Relaxed surfaces of TaNb2O6 (P21/c)

Miller indices refer to the conventional cell with roughly a = 5.0 Å, b = 14.6 Å, c = 5.8 Å, beta = 92.0°. A slab's termination, or an adsorbate's site, needn't be the most stable one. Unless it was free, the lattice is the bulk crystal's, which may come from another functional.

A (100) slab with H added as an adsorbate (1 H, 32 Nb, 96 O and 16 Ta atoms, net moment 1 μB), relaxed in r2SCAN with the first 72 atoms held:
145
Lattice="11.5227 0 0 0 14.5755 0 0 0 24.316" pbc="T T F"
O 0.053 8.31 6.028
O 5.814 8.31 6.028
O 2.934 13.553 6.028
O 8.695 13.553 6.028
O 2.938 8.502 6.515
O 8.699 8.502 6.515
O 0.057 13.361 6.515
O 5.818 13.361 6.515
O 3.038 3.634 6.656
O 8.8 3.634 6.656
O 0.158 3.654 6.656
O 5.919 3.654 6.656
Ta 1.417 7.755 7.228
Ta 7.179 7.755 7.228
Nb 4.722 9.493 7.162
Nb 10.484 9.493 7.162
Nb 1.842 12.37 7.162
Nb 7.603 12.37 7.162
Ta 4.298 14.108 7.228
Ta 10.059 14.108 7.228
Nb 1.797 2.544 7.4
Nb 7.559 2.544 7.4
Nb 4.678 4.743 7.4
Nb 10.439 4.743 7.4
O 0.511 10.885 7.561
O 6.272 10.885 7.561
O 3.391 10.978 7.561
O 9.153 10.978 7.561
O 3.289 1.189 7.94
O 9.051 1.189 7.94
O 0.409 6.099 7.94
O 6.17 6.099 7.94
O 0.295 1.08 7.968
O 6.056 1.08 7.968
O 3.176 6.208 7.968
O 8.937 6.208 7.968
O 4.575 8.382 8.869
O 10.337 8.382 8.869
O 1.695 13.481 8.869
O 7.456 13.481 8.869
O 1.851 8.429 9.028
O 7.612 8.429 9.028
O 4.732 13.434 9.028
O 10.493 13.434 9.028
O 1.591 3.623 9.064
O 7.353 3.623 9.064
O 4.472 3.664 9.064
O 10.233 3.664 9.064
Nb 0.354 9.786 9.292
Nb 6.116 9.786 9.292
Nb 3.235 12.077 9.292
Nb 8.996 12.077 9.292
Ta 0.45 0.144 9.623
Ta 6.212 0.144 9.623
Ta 3.331 7.143 9.623
Ta 9.092 7.143 9.623
Nb 3.211 2.343 9.705
Nb 8.972 2.343 9.705
Nb 0.33 4.944 9.705
Nb 6.091 4.944 9.705
O 4.594 10.667 10.27
O 10.356 10.667 10.27
O 1.714 11.196 10.27
O 7.475 11.196 10.27
O 4.563 1.015 10.468
O 10.324 1.015 10.468
O 1.68 1.333 10.538
O 7.441 1.333 10.538
O 4.56 5.955 10.538
O 10.322 5.955 10.538
O 1.682 6.273 10.468
O 7.444 6.273 10.468
O 0.243 8.63 11.247
O 3.103 13.224 11.246
O 3.13 8.305 11.34
O 8.9 8.385 11.327
O 6.03 8.629 11.274
O 8.892 13.234 11.279
O 5.998 13.557 11.349
O 0.243 13.554 11.365
O 8.852 3.393 11.541
O 5.967 3.917 11.544
O 3.093 3.375 11.553
O 0.207 3.916 11.552
Nb 10.2 9.664 12.013
Nb 4.473 9.65 12.123
Nb 7.352 12.248 12.116
Ta 7.214 7.432 12.211
Ta 1.472 7.47 12.205
Nb 1.546 12.142 12.195
Ta 4.295 14.407 12.153
Ta 10.128 14.426 12.196
Nb 1.563 2.498 12.532
Nb 7.321 2.491 12.514
Nb 4.44 4.795 12.522
Nb 10.209 4.807 12.517
O 8.768 6.241 12.743
O 0.07 1.143 12.801
O 5.816 1.138 12.775
O 2.947 6.158 12.789
O 0.27 10.798 12.772
O 3.209 10.926 12.779
O 6.106 10.915 12.759
O 8.99 10.954 12.768
O 8.87 1.098 12.936
O 0.222 6.215 12.948
O 5.992 6.199 12.942
O 3.091 1.075 12.958
O 10.336 8.651 13.741
O 1.686 8.376 13.84
O 7.458 8.391 13.842
O 4.537 13.494 13.824
O 4.44 8.47 13.879
O 7.278 13.389 13.874
O 10.255 13.51 13.862
O 1.471 13.378 13.971
O 7.167 3.606 14.245
O 10.046 3.711 14.247
O 1.405 3.605 14.25
O 4.293 3.697 14.252
Nb 5.875 9.857 14.436
Nb 8.779 12.042 14.431
Nb 3.027 12.128 14.371
Ta 0.491 0.485 14.612
Ta 6.251 0.473 14.561
Nb 8.711 2.214 14.641
Nb 5.836 5.08 14.646
Ta 3.377 6.831 14.586
Ta 9.168 6.912 14.56
Nb 2.955 2.209 14.658
Nb 0.071 5.1 14.651
Nb 0.261 9.826 14.864
O 7.703 6.084 15.238
O 1.733 10.897 15.211
O 4.635 10.94 15.16
O 7.536 10.95 15.167
O 10.434 10.978 15.192
O 4.728 1.206 15.292
O 10.488 1.234 15.311
O 1.875 6.057 15.295
O 10.52 6.318 15.749
O 7.615 1.031 15.766
O 1.852 1.06 15.808
O 4.766 6.278 15.775
H 0.234 8.791 16.312

A (100) slab with H added as an adsorbate (1 H, 32 Nb, 96 O and 16 Ta atoms, net moment 1 μB), relaxed in r2SCAN with the first 72 atoms held:
145
Lattice="11.5227 0 0 0 14.5755 0 0 0 24.316" pbc="T T F"
O 0.053 8.31 6.028
O 5.814 8.31 6.028
O 2.934 13.553 6.028
O 8.695 13.553 6.028
O 2.938 8.502 6.515
O 8.699 8.502 6.515
O 0.057 13.361 6.515
O 5.818 13.361 6.515
O 3.038 3.634 6.656
O 8.8 3.634 6.656
O 0.158 3.654 6.656
O 5.919 3.654 6.656
Ta 1.417 7.755 7.228
Ta 7.179 7.755 7.228
Nb 4.722 9.493 7.162
Nb 10.484 9.493 7.162
Nb 1.842 12.37 7.162
Nb 7.603 12.37 7.162
Ta 4.298 14.108 7.228
Ta 10.059 14.108 7.228
Nb 1.797 2.544 7.4
Nb 7.559 2.544 7.4
Nb 4.678 4.743 7.4
Nb 10.439 4.743 7.4
O 0.511 10.885 7.561
O 6.272 10.885 7.561
O 3.391 10.978 7.561
O 9.153 10.978 7.561
O 3.289 1.189 7.94
O 9.051 1.189 7.94
O 0.409 6.099 7.94
O 6.17 6.099 7.94
O 0.295 1.08 7.968
O 6.056 1.08 7.968
O 3.176 6.208 7.968
O 8.937 6.208 7.968
O 4.575 8.382 8.869
O 10.337 8.382 8.869
O 1.695 13.481 8.869
O 7.456 13.481 8.869
O 1.851 8.429 9.028
O 7.612 8.429 9.028
O 4.732 13.434 9.028
O 10.493 13.434 9.028
O 1.591 3.623 9.064
O 7.353 3.623 9.064
O 4.472 3.664 9.064
O 10.233 3.664 9.064
Nb 0.354 9.786 9.292
Nb 6.116 9.786 9.292
Nb 3.235 12.077 9.292
Nb 8.996 12.077 9.292
Ta 0.45 0.144 9.623
Ta 6.212 0.144 9.623
Ta 3.331 7.143 9.623
Ta 9.092 7.143 9.623
Nb 3.211 2.343 9.705
Nb 8.972 2.343 9.705
Nb 0.33 4.944 9.705
Nb 6.091 4.944 9.705
O 4.594 10.667 10.27
O 10.356 10.667 10.27
O 1.714 11.196 10.27
O 7.475 11.196 10.27
O 4.563 1.015 10.468
O 10.324 1.015 10.468
O 1.68 1.333 10.538
O 7.441 1.333 10.538
O 4.56 5.955 10.538
O 10.322 5.955 10.538
O 1.682 6.273 10.468
O 7.444 6.273 10.468
O 3.13 8.29 11.346
O 0.265 8.643 11.284
O 6.014 8.62 11.283
O 3.134 13.24 11.287
O 8.887 13.246 11.279
O 0.244 13.557 11.348
O 8.896 8.3 11.352
O 6.009 13.563 11.352
O 3.102 3.382 11.544
O 8.867 3.412 11.557
O 0.193 3.902 11.554
O 5.982 3.91 11.554
Nb 4.458 9.62 12.106
Nb 10.251 9.632 12.111
Nb 1.593 12.232 12.109
Nb 7.356 12.226 12.119
Ta 1.443 7.397 12.215
Ta 7.241 7.437 12.185
Ta 4.358 14.434 12.199
Ta 10.115 14.428 12.198
Nb 1.579 2.5 12.525
Nb 7.338 2.5 12.539
Nb 4.462 4.796 12.531
Nb 10.22 4.777 12.541
O 8.986 10.959 12.746
O 0.079 1.141 12.786
O 5.845 1.145 12.793
O 2.934 6.131 12.81
O 8.738 6.136 12.796
O 0.168 6.195 12.846
O 0.354 10.914 12.781
O 3.227 10.949 12.767
O 6.101 10.9 12.757
O 8.872 1.098 12.946
O 6.005 6.194 12.946
O 3.12 1.097 12.956
O 7.408 8.357 13.842
O 10.273 13.483 13.84
O 1.624 8.327 13.888
O 4.389 8.454 13.886
O 10.156 8.488 13.86
O 1.521 13.393 13.875
O 7.283 13.382 13.884
O 4.523 13.503 13.856
O 1.447 3.638 14.204
O 10.091 3.65 14.171
O 7.193 3.608 14.264
O 4.315 3.704 14.259
Nb 0.137 9.821 14.429
Nb 5.887 9.818 14.416
Nb 3.012 12.037 14.42
Nb 8.773 12.022 14.42
Ta 0.516 0.474 14.585
Ta 6.269 0.468 14.595
Ta 3.375 6.82 14.598
Ta 9.172 6.833 14.587
Nb 2.961 2.232 14.654
Nb 8.732 2.194 14.669
Nb 5.859 5.098 14.658
Nb 0.124 5.035 14.916
O 4.649 10.913 15.148
O 7.528 10.924 15.147
O 1.772 10.942 15.157
O 10.412 10.906 15.166
O 4.759 1.228 15.302
O 10.497 1.189 15.285
O 7.653 6.09 15.309
O 1.86 6.035 15.36
O 1.878 1.039 15.778
O 7.635 1.015 15.798
O 4.754 6.282 15.784
O 10.542 6.394 15.81
H 11.479 4.015 16.352

A (100) slab (32 Nb, 96 O and 16 Ta atoms), relaxed in r2SCAN with the first 72 atoms held:
144
Lattice="11.5227 0 0 0 14.5755 0 0 0 24.316" pbc="T T F"
O 0.053 8.31 6.028
O 5.814 8.31 6.028
O 2.934 13.553 6.028
O 8.695 13.553 6.028
O 2.938 8.502 6.515
O 8.699 8.502 6.515
O 0.057 13.361 6.515
O 5.818 13.361 6.515
O 3.038 3.634 6.656
O 8.8 3.634 6.656
O 0.158 3.654 6.656
O 5.919 3.654 6.656
Ta 1.417 7.755 7.228
Ta 7.179 7.755 7.228
Nb 4.722 9.493 7.162
Nb 10.484 9.493 7.162
Nb 1.842 12.37 7.162
Nb 7.603 12.37 7.162
Ta 4.298 14.108 7.228
Ta 10.059 14.108 7.228
Nb 1.797 2.544 7.4
Nb 7.559 2.544 7.4
Nb 4.678 4.743 7.4
Nb 10.439 4.743 7.4
O 0.511 10.885 7.561
O 6.272 10.885 7.561
O 3.391 10.978 7.561
O 9.153 10.978 7.561
O 3.289 1.189 7.94
O 9.051 1.189 7.94
O 0.409 6.099 7.94
O 6.17 6.099 7.94
O 0.295 1.08 7.968
O 6.056 1.08 7.968
O 3.176 6.208 7.968
O 8.937 6.208 7.968
O 4.575 8.382 8.869
O 10.337 8.382 8.869
O 1.695 13.481 8.869
O 7.456 13.481 8.869
O 1.851 8.429 9.028
O 7.612 8.429 9.028
O 4.732 13.434 9.028
O 10.493 13.434 9.028
O 1.591 3.623 9.064
O 7.353 3.623 9.064
O 4.472 3.664 9.064
O 10.233 3.664 9.064
Nb 0.354 9.786 9.292
Nb 6.116 9.786 9.292
Nb 3.235 12.077 9.292
Nb 8.996 12.077 9.292
Ta 0.45 0.144 9.623
Ta 6.212 0.144 9.623
Ta 3.331 7.143 9.623
Ta 9.092 7.143 9.623
Nb 3.211 2.343 9.705
Nb 8.972 2.343 9.705
Nb 0.33 4.944 9.705
Nb 6.091 4.944 9.705
O 4.594 10.667 10.27
O 10.356 10.667 10.27
O 1.714 11.196 10.27
O 7.475 11.196 10.27
O 4.563 1.015 10.468
O 10.324 1.015 10.468
O 1.68 1.333 10.538
O 7.441 1.333 10.538
O 4.56 5.955 10.538
O 10.322 5.955 10.538
O 1.682 6.273 10.468
O 7.444 6.273 10.468
O 0.231 8.593 11.241
O 5.994 8.607 11.234
O 3.114 13.266 11.274
O 8.876 13.253 11.264
O 0.237 13.561 11.348
O 3.122 8.242 11.393
O 8.85 8.304 11.365
O 5.984 13.567 11.35
O 3.098 3.413 11.539
O 5.978 3.831 11.543
O 8.851 3.389 11.571
O 0.208 3.914 11.566
Ta 1.428 7.44 12.118
Nb 1.611 12.219 12.133
Nb 7.358 12.233 12.127
Ta 7.228 7.47 12.175
Nb 4.5 9.625 12.159
Nb 10.236 9.649 12.157
Ta 4.352 14.425 12.185
Ta 10.132 14.396 12.17
Nb 4.501 4.701 12.397
Nb 1.553 2.508 12.528
Nb 7.366 2.451 12.529
Nb 10.205 4.799 12.53
O 0.277 10.931 12.733
O 3.151 10.931 12.72
O 6.029 10.945 12.733
O 8.884 10.919 12.741
O 0.084 1.138 12.798
O 5.848 1.133 12.793
O 8.674 6.132 12.802
O 3.115 1.128 12.946
O 5.941 6.156 12.945
O 8.893 1.083 12.956
O 3.03 6.124 13.002
O 0.255 6.19 12.97
O 1.668 8.358 13.818
O 10.263 13.48 13.834
O 7.379 8.355 13.854
O 10.146 8.46 13.908
O 1.516 13.382 13.909
O 7.255 13.384 13.891
O 4.496 13.527 13.864
O 4.35 8.549 13.992
O 4.286 3.776 14.184
O 1.413 3.65 14.265
O 7.194 3.57 14.307
O 10.042 3.69 14.267
Nb 0.089 9.863 14.417
Nb 5.883 9.877 14.42
Nb 3.022 12.005 14.418
Nb 8.765 12.029 14.415
Ta 0.54 0.471 14.581
Ta 6.256 0.469 14.596
Nb 2.956 2.244 14.64
Nb 5.941 5.05 14.603
Ta 9.113 6.837 14.581
Ta 3.156 7.001 14.643
Nb 8.753 2.152 14.671
Nb 0.028 5.091 14.68
O 1.763 10.926 15.159
O 7.525 10.949 15.189
O 10.38 10.927 15.215
O 4.66 10.975 15.217
O 10.521 1.184 15.308
O 4.754 1.294 15.278
O 7.565 6.089 15.319
O 1.701 6.25 15.457
O 4.603 6.175 15.545
O 7.636 0.996 15.801
O 1.891 1.059 15.784
O 10.421 6.244 15.814
